Relaxed structures from a DFT study of interstitial F in a stack of amorphous Al2O3 between Ru(0001) electrodes

They can include metastable forms and reference structures, such as a clean host or a free molecule. Learned potentials proposed many of the starting structures, and made any amorphous part.

A periodic cell (Al56FO84Ru75), relaxed in r2SCAN:
216
Lattice="9.7515 0 0 0.3751 9.7442 0 0.039 -0.5959 27.3026" pbc="T T T"
Ru 3.324 0.368 0.023
Ru 8.555 1.664 0.012
Ru 1.416 2.323 0.041
Ru 4 2.918 0.017
Ru 9.336 4.229 0.013
Ru 2.13 4.958 0.043
Ru 4.761 5.515 -0.003
Ru 0.316 6.802 0.034
Ru 2.933 7.516 0.003
Ru 5.509 8.168 0.041
Ru 5.934 0.994 0.062
Ru 8.162 3.162 2.047
Ru 6.302 5.121 2.025
Ru 7.433 0.562 2.079
Ru 0.289 1.205 2.057
Ru 2.917 1.873 2.112
Ru 5.54 2.538 2.085
Ru 1.019 3.806 2.127
Ru 3.665 4.46 2.095
Ru 8.925 5.771 2.087
Ru 1.792 6.429 2.079
Ru 4.404 7.047 2.069
Ru 7.058 7.718 2.051
Ru 9.679 8.359 2.065
Ru 2.537 9.024 2.051
Ru 5.164 9.661 2.07
Ru 3.286 0.348 4.214
Ru 5.925 1.013 4.214
Ru 8.552 1.655 4.214
Ru 1.422 2.289 4.239
Ru 4.047 2.953 4.197
Ru 6.673 3.604 4.205
Ru 9.287 4.247 4.213
Ru 2.172 4.898 4.226
Ru 4.814 5.551 4.203
Ru 7.414 6.197 4.218
Ru 0.275 6.855 4.228
Ru 2.93 7.513 4.209
Ru 5.547 8.146 4.191
Ru 8.18 8.793 4.22
Ru 1.048 9.444 4.233
Ru 4.789 -0.084 6.311
Ru 5.554 2.5 6.342
Ru 6.292 5.097 6.328
Ru 1.783 6.426 6.329
Ru 7.411 0.576 6.356
Ru 0.285 1.215 6.387
Ru 2.911 1.851 6.375
Ru 8.174 3.166 6.39
Ru 1.027 3.807 6.377
Ru 3.676 4.483 6.361
Ru 8.915 5.767 6.388
Ru 4.426 7.038 6.364
Ru 7.047 7.692 6.404
Ru 9.679 8.362 6.377
Ru 2.54 9.021 6.386
Ru 3.303 0.341 8.448
Ru 5.864 0.981 8.402
Ru 8.554 1.606 8.446
Ru 4.003 2.953 8.372
Ru 6.671 3.447 8.439
Ru 2.206 4.929 8.404
Ru 0.303 6.854 8.443
Ru 2.903 7.438 8.402
Ru 5.505 8.191 8.421
Ru 8.196 8.773 8.408
Ru 1.087 9.433 8.419
Ru 1.44 2.277 8.451
Ru 9.35 4.263 8.455
Ru 4.723 5.576 8.459
Ru 7.493 6.266 8.483
O 6.36 5.045 9.623
O 4.784 -0.044 9.951
O 8.672 1.122 10.499
F 6.487 2.914 10.613
Al 2.717 4.014 10.66
Al 7.875 7.261 10.873
O 1.563 2.534 11.054
Al 9.521 2.524 11.097
O 8.877 4.224 11.08
Al 7.008 4.474 11.32
O 7.306 8.853 11.339
Al 5.27 -0.04 11.69
O 6.666 6.203 11.757
O 4.068 3.701 11.87
O 1.874 5.048 11.935
Al 7.894 0.522 12.011
Al 9.898 5.226 12.188
O 9.155 6.825 12.16
O 3.927 1.095 12.437
O 6.328 1.18 12.508
Al 2.331 1.816 12.467
O 9.119 1.993 12.781
Al 5.342 2.661 12.814
O 4.945 8.486 12.81
O 6.869 3.709 12.925
Al 5.716 6.89 13.073
O 1.622 0.389 13.22
Al 3.126 4.616 13.227
O 9.027 9.27 13.312
O 4.289 5.984 13.486
Al 3.299 -0.259 13.699
O 2.392 2.968 13.771
O 9.47 4.532 13.787
Al 8.778 7.607 13.755
Al 9.74 0.71 14.042
Al 8.159 3.255 14.151
O 7.075 7.26 14.261
O 4.857 3.216 14.451
O 2.343 5.276 14.736
O 10.017 7.033 14.911
O 3.268 8.209 14.965
O 8.539 1.68 15.108
Al 0.636 5.253 15.135
O 3.694 0.772 15.194
Al 3.63 6.428 15.206
Al 3.333 2.545 15.254
O 0.553 -0.104 15.571
O 7.352 4.059 15.603
O 5.279 5.989 15.833
Al 5.562 4.179 15.902
Al 6.66 7.346 16.028
Al 1.232 7.949 16.116
O 1.876 2.351 16.416
Al 3.864 9.242 16.387
Al 7.748 0.739 16.469
O 7.961 8.689 16.453
O 3.951 3.612 16.631
O 9.798 4.777 16.635
O 6.233 1.447 16.841
O 2.575 6.819 16.759
Al 0.893 1.018 16.884
O 5.314 8.386 16.893
Al 8.148 4.621 17.152
O 7.535 6.379 17.352
O 2.14 -0.155 17.6
O 0.474 8.036 17.732
O 9.083 1.217 17.758
Al 2.679 3.126 17.815
O 6.18 4.013 17.814
Al 8.527 7.709 18.121
Al 5.64 2.301 18.173
Al 2.98 6.278 18.356
O 3.907 1.993 18.649
O 4.725 6.38 18.612
Al 5.648 7.902 18.56
O 8.636 3.971 18.836
O 2.545 4.664 18.828
O 1.25 2.577 19.002
O 7.226 8.591 19.04
Al 1.541 8.774 18.992
Al 9.222 2.287 19.218
Al 5.628 5.01 19.168
O 6.618 1.69 19.616
O 2.55 7.448 19.583
O 4.905 8.935 19.747
O 9.047 6.816 19.777
Al 1.661 3.893 20.148
O 10.042 9.182 20.149
Al 8.512 5.156 20.236
O 6.749 5.878 20.18
Al 6.13 0.029 20.276
Al 3.417 1.481 20.263
O 5.021 3.859 20.282
O 2.24 0.171 20.477
Al 3.58 8.249 20.824
Al 6.252 2.892 20.941
O 9.416 1.843 21.037
Al 8.893 8.086 21.065
O 2.692 2.885 21.157
O 7.771 3.822 21.199
O 0.523 4.768 21.165
O 4.815 1.034 21.297
O 7.263 -0.409 21.578
Al 0.708 0.384 21.553
O 4.879 7.313 21.817
Al 6.296 6.228 21.857
O 7.953 6.794 22.296
O 2.586 8.076 22.317
Al 8.415 2.618 22.366
O 6.491 2.38 22.611
O 9.884 8.807 22.58
Al 2.642 2.728 22.89
O 1.639 1.28 23.016
Al 0.588 4.802 22.954
Al 5.02 0.945 23.067
O 5.947 5.068 23.143
Al 7.939 -0.157 23.338
Al 4.117 7.747 23.414
O 4.204 2.44 23.591
O 9.101 3.769 23.572
O 2.134 4.243 23.587
Al 1.442 7.771 23.644
O 3.773 -0.218 23.726
O 8.66 1.399 23.703
O 0.394 6.348 23.734
Al 5.649 3.455 23.891
O 6.28 0.217 23.967
Al 8.455 6.706 24.013
Al 2.265 0.403 24.45
O 2.957 6.761 24.366
O 5.61 7.437 24.396
O 8.265 8.311 24.668
Al 5.921 5.797 24.892
Al 8.55 2.685 25.003
Al 2.875 5.124 25.039
O 1.502 8.942 24.964
O 4.621 4.601 25.112
O 6.801 3.04 25.155
O 7.643 5.704 25.157
Al 6.542 8.747 25.21
O 2.797 1.338 25.825
Ru 1.093 8.832 27.222
Ru 6.704 2.989 27.269
Ru 7.512 5.64 27.292
Ru 8.241 8.246 27.287

A periodic cell (Al56FO84Ru75), relaxed in r2SCAN:
216
Lattice="9.7515 0 0 0.3751 9.7442 0 0.039 -0.5959 27.3026" pbc="T T T"
Ru 3.411 0.393 0.031
Ru 8.645 1.692 0.014
Ru 1.505 2.348 0.05
Ru 4.079 2.943 0.032
Ru 9.419 4.247 0.008
Ru 4.838 5.533 0.006
Ru 0.407 6.829 0.032
Ru 3.021 7.547 0.005
Ru 6.023 1.019 0.067
Ru 2.215 4.98 0.061
Ru 5.591 8.199 0.05
Ru 8.255 3.192 2.048
Ru 6.392 5.154 2.034
Ru 7.525 0.591 2.075
Ru 0.38 1.232 2.064
Ru 3.012 1.904 2.123
Ru 5.626 2.567 2.087
Ru 1.111 3.836 2.137
Ru 3.756 4.481 2.104
Ru 9.019 5.797 2.078
Ru 1.884 6.458 2.09
Ru 4.497 7.076 2.079
Ru 7.144 7.748 2.054
Ru 9.77 8.384 2.063
Ru 2.63 9.049 2.058
Ru 5.256 9.682 2.084
Ru 3.381 0.387 4.234
Ru 6.022 1.039 4.216
Ru 8.652 1.684 4.205
Ru 1.525 2.315 4.248
Ru 4.136 2.981 4.235
Ru 6.774 3.634 4.202
Ru 9.379 4.286 4.22
Ru 2.273 4.932 4.242
Ru 4.894 5.585 4.217
Ru 7.518 6.238 4.209
Ru 0.383 6.881 4.228
Ru 3.025 7.543 4.222
Ru 5.644 8.172 4.225
Ru 8.275 8.831 4.215
Ru 1.142 9.475 4.235
Ru 5.656 2.532 6.326
Ru 6.404 5.154 6.317
Ru 4.886 -0.063 6.351
Ru 7.515 0.6 6.351
Ru 0.387 1.245 6.393
Ru 3.006 1.895 6.421
Ru 8.303 3.183 6.357
Ru 1.133 3.839 6.404
Ru 3.767 4.506 6.381
Ru 9.026 5.785 6.358
Ru 1.889 6.462 6.367
Ru 4.522 7.08 6.391
Ru 7.146 7.732 6.367
Ru 9.767 8.392 6.384
Ru 2.636 9.051 6.395
Ru 6.747 3.666 8.326
Ru 5.997 1.038 8.361
Ru 4.18 3.016 8.408
Ru 2.263 4.935 8.422
Ru 7.551 6.274 8.414
Ru 0.387 6.874 8.442
Ru 3.013 7.526 8.442
Ru 8.272 8.819 8.413
Ru 1.129 9.435 8.425
Ru 3.401 0.295 8.456
Ru 8.627 1.629 8.456
Ru 1.521 2.326 8.482
Ru 9.407 4.3 8.457
Ru 4.959 5.51 8.454
Ru 5.591 8.192 8.457
O 5.826 4.083 10.045
O 4.533 8.939 10.077
F 5.519 1.327 10.382
O 8.458 1.209 10.523
Al 2.578 4.02 10.69
Al 7.736 7.255 10.82
O 1.438 2.516 11.029
Al 9.402 2.524 11.141
O 8.763 4.215 11.088
Al 6.912 4.512 11.344
O 7.171 8.857 11.257
Al 5.098 -0.053 11.554
O 6.506 6.207 11.684
O 3.87 3.613 11.898
Al 7.717 0.496 12.027
O 1.75 5.043 11.963
O 9.006 6.812 12.129
Al 9.777 5.232 12.188
O 3.806 1.079 12.415
Al 2.226 1.823 12.461
O 6.2 1.063 12.698
O 9.034 1.994 12.812
Al 5.185 2.542 12.81
O 6.745 3.568 12.8
O 4.848 8.493 12.825
Al 5.588 6.904 13.039
O 1.521 0.373 13.192
Al 3.024 4.571 13.252
O 8.939 9.245 13.272
O 4.184 5.963 13.474
Al 3.201 -0.274 13.675
Al 8.675 7.59 13.737
O 2.237 2.936 13.802
O 9.331 4.523 13.766
Al 9.649 0.679 14.026
Al 8.056 3.184 14.107
O 6.974 7.221 14.227
O 4.716 3.226 14.413
O 2.245 5.248 14.751
O 9.935 7.009 14.875
O 3.13 8.191 14.967
O 8.451 1.641 15.108
Al 0.525 5.221 15.111
O 3.598 0.753 15.177
Al 3.539 6.404 15.198
Al 3.222 2.523 15.258
O 7.238 4.019 15.533
O 0.474 -0.125 15.554
O 5.186 5.966 15.82
Al 5.463 4.155 15.863
Al 6.571 7.314 15.999
Al 1.195 7.921 16.057
O 1.803 2.328 16.441
O 7.879 8.653 16.423
Al 3.782 9.228 16.373
Al 7.666 0.706 16.461
O 3.889 3.573 16.633
O 9.678 4.73 16.599
O 2.52 6.786 16.766
Al 0.809 0.991 16.87
O 6.159 1.418 16.853
O 5.231 8.368 16.871
Al 8.032 4.57 17.119
O 7.451 6.347 17.326
O 2.066 -0.176 17.594
O 0.407 7.992 17.678
O 9.014 1.189 17.756
Al 2.627 3.089 17.829
O 6.15 4.006 17.777
Al 8.462 7.671 18.074
Al 5.598 2.3 18.182
Al 2.958 6.25 18.354
Al 5.593 7.913 18.54
O 4.701 6.372 18.62
O 3.867 1.966 18.654
O 8.576 3.952 18.823
O 2.514 4.64 18.83
Al 1.469 8.702 18.933
O 1.196 2.563 19.016
O 7.187 8.572 19.011
Al 5.627 5.005 19.149
Al 9.161 2.268 19.212
O 6.637 1.677 19.597
O 2.527 7.443 19.568
O 4.881 8.948 19.746
O 9.022 6.808 19.754
O 10.048 9.174 20.135
O 5.031 3.811 20.224
Al 1.632 3.87 20.153
Al 8.493 5.142 20.217
O 6.736 5.861 20.184
Al 6.131 0.018 20.257
Al 3.419 1.471 20.28
O 2.259 0.172 20.555
Al 3.552 8.25 20.821
Al 6.249 2.862 20.936
O 9.395 1.829 21.042
Al 8.898 8.076 21.051
O 2.69 2.888 21.16
O 7.764 3.813 21.2
O 0.51 4.768 21.165
O 4.851 1.064 21.286
Al 0.706 0.392 21.546
O 7.267 -0.42 21.561
O 4.885 7.319 21.806
Al 6.301 6.236 21.855
O 7.965 6.792 22.291
O 2.588 8.015 22.326
Al 8.418 2.623 22.369
O 6.5 2.382 22.62
O 9.896 8.813 22.573
Al 2.65 2.739 22.894
O 1.638 1.302 23.041
Al 0.6 4.811 22.951
Al 5.034 0.951 23.06
O 5.952 5.072 23.141
Al 7.949 -0.153 23.324
Al 4.126 7.744 23.407
O 4.215 2.448 23.591
O 9.119 3.772 23.573
O 2.153 4.263 23.584
O 3.778 -0.216 23.695
O 8.665 1.401 23.705
O 0.41 6.353 23.743
Al 1.452 7.779 23.66
Al 5.667 3.458 23.896
O 6.29 0.216 23.963
Al 8.469 6.713 24.005
O 2.983 6.778 24.415
O 5.634 7.444 24.377
Al 2.291 0.418 24.454
O 8.288 8.319 24.66
Al 5.939 5.806 24.884
Al 8.574 2.688 25.001
Al 2.898 5.126 25.043
O 1.527 8.958 24.974
O 4.648 4.607 25.126
O 6.827 3.051 25.158
O 7.66 5.713 25.152
Al 6.567 8.744 25.205
O 2.874 1.33 25.831
Ru 1.171 8.856 27.23
Ru 6.783 3.015 27.273
Ru 7.6 5.666 27.286
Ru 8.322 8.267 27.286

A periodic cell (Al56FO84Ru75), relaxed in r2SCAN:
216
Lattice="9.7515 0 0 0.3751 9.7442 0 0.039 -0.5959 27.3026" pbc="T T T"
Ru 3.313 0.398 0.039
Ru 8.547 1.69 0.025
Ru 3.985 2.947 0.033
Ru 9.324 4.252 0.022
Ru 4.75 5.537 0.003
Ru 0.31 6.829 0.041
Ru 2.922 7.546 0.014
Ru 8.192 8.868 -0.002
Ru 5.928 1.019 0.072
Ru 1.412 2.348 0.054
Ru 2.12 4.985 0.051
Ru 5.498 8.202 0.052
Ru 6.291 5.151 2.04
Ru 7.421 0.595 2.085
Ru 0.278 1.235 2.073
Ru 2.91 1.907 2.127
Ru 5.526 2.571 2.096
Ru 8.15 3.195 2.06
Ru 1.004 3.836 2.141
Ru 3.656 4.488 2.104
Ru 8.914 5.797 2.092
Ru 1.779 6.457 2.09
Ru 4.398 7.08 2.082
Ru 7.043 7.747 2.06
Ru 9.669 8.389 2.074
Ru 2.524 9.053 2.064
Ru 5.156 9.689 2.084
Ru 3.27 0.389 4.232
Ru 5.913 1.05 4.233
Ru 8.54 1.687 4.225
Ru 4.032 2.985 4.239
Ru 6.658 3.639 4.221
Ru 9.269 4.284 4.242
Ru 2.153 4.926 4.234
Ru 4.794 5.585 4.222
Ru 7.4 6.231 4.229
Ru 10.017 6.885 4.234
Ru 2.909 7.549 4.211
Ru 5.535 8.177 4.22
Ru 8.168 8.832 4.224
Ru 1.03 9.483 4.245
Ru 1.411 2.32 4.26
Ru 4.768 -0.049 6.338
Ru 1.763 6.451 6.345
Ru 7.399 0.613 6.37
Ru 0.273 1.256 6.408
Ru 2.895 1.893 6.424
Ru 5.544 2.555 6.369
Ru 8.154 3.197 6.396
Ru 1.009 3.832 6.392
Ru 3.649 4.504 6.372
Ru 6.275 5.14 6.366
Ru 8.904 5.793 6.386
Ru 4.398 7.095 6.359
Ru 7.025 7.728 6.385
Ru 9.657 8.391 6.397
Ru 2.515 9.052 6.404
Ru 5.855 1.002 8.408
Ru 8.52 1.622 8.445
Ru 4.023 3.018 8.417
Ru 6.627 3.628 8.43
Ru 2.144 4.925 8.402
Ru 4.779 5.634 8.425
Ru 7.426 6.238 8.433
Ru 2.855 7.502 8.407
Ru 5.509 8.207 8.415
Ru 8.165 8.803 8.421
Ru 1.045 9.46 8.437
Ru 3.292 0.359 8.451
Ru 1.444 2.326 8.533
Ru 9.291 4.322 8.474
Ru 10.027 6.881 8.464
O 4.775 -0.066 9.94
O 6.334 3.416 10.33
O 8.593 1.159 10.47
F 4.275 6.052 10.611
Al 3.185 4.678 10.69
Al 7.937 7.208 10.828
O 1.523 2.314 10.884
Al 9.562 2.462 11.111
O 9.01 4.184 11.098
O 7.34 8.797 11.313
Al 7.199 4.429 11.411
Al 5.293 -0.069 11.656
O 6.728 6.123 11.675
O 4.087 3.667 11.884
Al 7.917 0.479 11.988
O 1.992 5.097 11.998
O 9.201 6.768 12.145
Al 0.266 5.196 12.2
Al 2.381 1.812 12.321
O 3.971 1.065 12.402
O 6.356 1.193 12.381
Al 5.377 2.659 12.738
O 9.143 1.932 12.776
O 4.98 8.45 12.767
O 6.951 3.626 12.947
Al 5.732 6.839 12.986
O 1.668 0.366 13.149
Al 3.207 4.498 13.307
O 9.05 9.226 13.293
O 4.333 5.937 13.494
Al 3.321 -0.278 13.648
O 2.377 2.887 13.72
Al 8.807 7.555 13.734
O 9.541 4.479 13.784
Al 9.806 0.658 13.996
Al 8.235 3.195 14.17
O 7.095 7.195 14.213
O 4.819 3.251 14.375
O 2.417 5.177 14.805
O 0.312 6.98 14.886
O 3.312 8.174 14.919
O 8.611 1.63 15.109
Al 0.691 5.202 15.143
O 3.724 0.737 15.161
Al 3.333 2.491 15.215
Al 3.675 6.404 15.188
O 0.61 -0.15 15.534
O 7.377 4.002 15.595
O 5.305 5.944 15.843
Al 5.587 4.141 15.873
Al 6.683 7.302 15.994
Al 1.25 7.911 16.101
Al 3.881 9.2 16.348
O 1.894 2.332 16.396
O 7.991 8.649 16.415
Al 7.784 0.699 16.454
O 4.028 3.491 16.623
O 9.809 4.746 16.63
O 2.611 6.819 16.745
Al 0.915 0.986 16.845
O 6.275 1.422 16.818
O 5.339 8.357 16.863
Al 8.158 4.586 17.149
O 7.559 6.35 17.334
O 2.167 -0.176 17.578
O 9.12 1.179 17.747
O 0.493 8.012 17.716
Al 2.715 3.08 17.801
O 6.218 3.993 17.815
Al 5.65 2.28 18.135
Al 8.546 7.68 18.104
Al 3.007 6.264 18.342
Al 5.67 7.888 18.534
O 4.749 6.365 18.601
O 3.932 1.963 18.656
O 8.667 3.942 18.833
O 2.577 4.639 18.791
O 1.282 2.555 18.994
O 7.25 8.578 19.014
Al 1.563 8.758 18.973
Al 9.259 2.26 19.203
Al 5.651 4.994 19.159
O 6.617 1.675 19.6
O 2.57 7.429 19.573
O 4.928 8.908 19.734
O 9.065 6.798 19.767
Al 1.69 3.883 20.127
O 10.066 9.161 20.139
Al 8.534 5.136 20.223
O 6.772 5.865 20.172
Al 6.144 0.013 20.26
Al 3.432 1.466 20.265
O 5.035 3.862 20.29
O 2.26 0.153 20.468
Al 3.599 8.233 20.815
Al 6.268 2.881 20.923
O 9.433 1.823 21.028
Al 8.909 8.072 21.052
O 2.709 2.877 21.151
O 7.788 3.81 21.192
O 0.549 4.753 21.152
O 4.824 1.006 21.296
Al 0.728 0.365 21.543
O 7.28 -0.421 21.563
Al 6.311 6.213 21.846
O 4.895 7.304 21.822
O 7.963 6.786 22.293
O 2.6 8.071 22.313
Al 8.431 2.605 22.355
O 6.5 2.372 22.599
O 9.896 8.798 22.574
Al 2.653 2.722 22.884
Al 0.601 4.796 22.943
O 1.653 1.271 23.01
Al 5.026 0.934 23.063
O 5.959 5.064 23.145
Al 7.95 -0.166 23.326
Al 4.126 7.743 23.416
O 4.214 2.433 23.588
O 9.112 3.762 23.563
O 2.144 4.235 23.587
Al 1.452 7.768 23.641
O 3.782 -0.224 23.738
O 8.667 1.392 23.7
O 0.405 6.341 23.728
Al 5.661 3.445 23.88
O 6.29 0.208 23.958
Al 8.465 6.701 24.01
O 2.962 6.758 24.367
O 5.611 7.433 24.415
Al 2.271 0.402 24.454
O 8.274 8.307 24.663
Al 5.929 5.786 24.886
Al 8.556 2.684 24.995
Al 2.879 5.121 25.038
O 1.508 8.94 24.965
O 4.625 4.601 25.117
O 6.808 3.044 25.154
O 7.65 5.71 25.163
Al 6.554 8.746 25.209
O 2.789 1.347 25.831
Ru 1.083 8.856 27.231
Ru 6.699 3.014 27.275
Ru 7.507 5.663 27.296

A periodic cell (Al56FO84Ru75), relaxed in r2SCAN:
216
Lattice="9.7515 0 0 0.3751 9.7442 0 0.039 -0.5959 27.3026" pbc="T T T"
Ru 3.347 0.384 0.032
Ru 8.577 1.674 0.013
Ru 1.441 2.335 0.045
Ru 4.018 2.932 0.024
Ru 9.357 4.234 0.011
Ru 2.153 4.969 0.049
Ru 4.78 5.525 -0.002
Ru 0.34 6.811 0.029
Ru 2.956 7.531 0.001
Ru 5.528 8.188 0.044
Ru 5.958 1.006 0.065
Ru 8.187 3.178 2.048
Ru 6.325 5.139 2.033
Ru 7.455 0.577 2.076
Ru 0.312 1.22 2.06
Ru 2.944 1.892 2.12
Ru 5.561 2.555 2.087
Ru 1.041 3.821 2.134
Ru 3.69 4.471 2.096
Ru 8.945 5.78 2.08
Ru 1.817 6.442 2.076
Ru 4.431 7.064 2.073
Ru 7.075 7.73 2.052
Ru 9.7 8.373 2.061
Ru 2.56 9.038 2.054
Ru 5.191 9.672 2.076
Ru 3.309 0.367 4.216
Ru 5.951 1.027 4.219
Ru 8.575 1.67 4.214
Ru 1.446 2.306 4.248
Ru 4.075 2.967 4.224
Ru 6.698 3.618 4.207
Ru 9.306 4.269 4.225
Ru 2.194 4.911 4.225
Ru 4.831 5.569 4.212
Ru 7.444 6.216 4.227
Ru 0.302 6.867 4.218
Ru 2.946 7.528 4.2
Ru 5.572 8.158 4.209
Ru 8.207 8.812 4.215
Ru 1.066 9.461 4.228
Ru 4.81 -0.067 6.317
Ru 5.59 2.525 6.347
Ru 6.319 5.116 6.334
Ru 1.805 6.434 6.327
Ru 7.436 0.59 6.362
Ru 0.309 1.225 6.394
Ru 2.938 1.871 6.404
Ru 8.203 3.177 6.388
Ru 1.047 3.827 6.386
Ru 3.682 4.485 6.368
Ru 8.941 5.77 6.379
Ru 4.441 7.069 6.372
Ru 7.061 7.713 6.388
Ru 9.695 8.374 6.384
Ru 2.556 9.033 6.374
Ru 3.308 0.346 8.447
Ru 5.892 0.971 8.407
Ru 8.564 1.602 8.444
Ru 4.07 2.983 8.398
Ru 6.664 3.608 8.4
Ru 2.258 4.928 8.407
Ru 4.82 5.595 8.404
Ru 7.445 6.237 8.433
Ru 0.321 6.831 8.438
Ru 2.938 7.462 8.392
Ru 5.537 8.167 8.438
Ru 8.202 8.782 8.412
Ru 1.099 9.463 8.414
Ru 1.473 2.29 8.468
Ru 9.295 4.266 8.466
O 4.756 -0.07 9.923
O 6.291 3.444 10.288
O 8.628 1.187 10.498
F 0.707 6.448 10.474
Al 2.747 3.969 10.696
Al 7.733 7.256 10.848
O 1.564 2.491 11.034
O 8.95 4.236 11.009
Al 9.533 2.538 11.146
O 7.244 8.868 11.324
Al 7.139 4.493 11.357
O 6.488 6.147 11.612
Al 5.202 -0.046 11.671
O 4.048 3.618 11.904
Al 7.844 0.528 11.988
O 1.939 4.973 11.981
Al 9.983 5.422 11.969
O 8.891 6.81 12.231
O 3.839 0.975 12.397
O 6.269 1.248 12.363
Al 2.3 1.768 12.473
O 9.107 1.984 12.793
Al 5.388 2.738 12.774
O 4.913 8.434 12.78
O 6.931 3.701 12.908
Al 5.66 6.841 13.033
O 1.559 0.343 13.215
Al 3.123 4.535 13.275
O 8.932 9.284 13.329
O 4.275 5.923 13.509
O 9.496 4.567 13.659
Al 3.627 9.428 13.667
O 2.377 2.896 13.796
Al 8.683 7.614 13.794
Al 9.704 0.684 14.045
Al 8.233 3.285 14.134
O 6.984 7.227 14.255
O 4.856 3.204 14.425
O 2.339 5.223 14.769
O 9.992 7.029 14.879
O 3.226 8.163 14.947
Al 0.609 5.238 15.047
O 8.556 1.691 15.119
O 3.686 0.713 15.168
Al 3.611 6.386 15.215
Al 3.347 2.481 15.252
O 0.527 -0.132 15.572
O 7.352 4.059 15.57
Al 5.569 4.148 15.89
O 5.247 5.949 15.865
Al 6.611 7.31 16.026
Al 1.215 7.915 16.094
O 1.891 2.311 16.422
O 7.939 8.668 16.419
Al 3.83 9.196 16.369
Al 7.745 0.726 16.455
O 3.99 3.528 16.635
O 9.779 4.746 16.553
O 6.231 1.437 16.824
O 2.571 6.811 16.768
Al 0.88 0.996 16.875
O 5.287 8.362 16.891
Al 8.149 4.606 17.124
O 7.525 6.361 17.339
O 2.125 -0.181 17.597
O 0.454 8.005 17.713
O 9.077 1.197 17.758
Al 2.689 3.088 17.812
O 6.203 4 17.806
Al 8.508 7.694 18.099
Al 5.633 2.292 18.154
Al 2.986 6.26 18.357
O 4.728 6.37 18.625
Al 5.633 7.901 18.56
O 3.912 1.966 18.659
O 8.663 3.971 18.815
O 2.552 4.64 18.809
O 1.253 2.556 19.003
O 7.219 8.585 19.02
Al 1.523 8.734 18.966
Al 9.222 2.278 19.209
Al 5.647 5.001 19.156
O 6.628 1.681 19.598
O 2.55 7.434 19.583
O 9.048 6.813 19.769
O 4.907 8.931 19.757
Al 1.667 3.878 20.138
O 10.056 9.174 20.143
Al 8.521 5.147 20.218
O 6.761 5.87 20.177
Al 6.14 0.025 20.264
Al 3.426 1.469 20.272
O 5.032 3.851 20.27
O 2.259 0.161 20.511
Al 3.576 8.241 20.827
Al 6.254 2.874 20.929
O 9.422 1.834 21.034
Al 8.904 8.08 21.059
O 2.701 2.882 21.156
O 7.78 3.809 21.177
O 0.534 4.764 21.156
O 4.841 1.046 21.293
Al 0.717 0.384 21.546
O 7.275 -0.412 21.567
O 4.888 7.308 21.82
Al 6.307 6.225 21.85
O 7.962 6.794 22.295
O 2.594 8.046 22.326
Al 8.423 2.618 22.356
O 6.504 2.384 22.609
O 9.896 8.809 22.578
Al 2.651 2.731 22.889
Al 0.6 4.806 22.944
O 1.645 1.286 23.024
Al 5.029 0.944 23.063
O 5.96 5.069 23.143
Al 7.951 -0.154 23.329
Al 4.125 7.742 23.417
O 4.214 2.441 23.589
O 9.109 3.775 23.561
O 2.146 4.249 23.584
O 3.78 -0.219 23.717
O 8.668 1.403 23.702
O 0.405 6.348 23.735
Al 1.449 7.773 23.652
Al 5.662 3.453 23.885
O 6.29 0.215 23.96
Al 8.464 6.707 24.009
O 2.968 6.769 24.394
O 5.619 7.438 24.404
Al 2.278 0.408 24.451
O 8.279 8.314 24.664
Al 5.933 5.794 24.886
Al 8.562 2.697 24.994
Al 2.885 5.123 25.04
O 1.512 8.95 24.969
O 4.632 4.603 25.114
O 6.813 3.047 25.154
O 7.654 5.711 25.16
Al 6.558 8.749 25.207
O 2.821 1.336 25.829
Ru 1.116 8.846 27.223
Ru 6.727 3.003 27.271
Ru 7.537 5.649 27.291
Ru 8.263 8.26 27.288
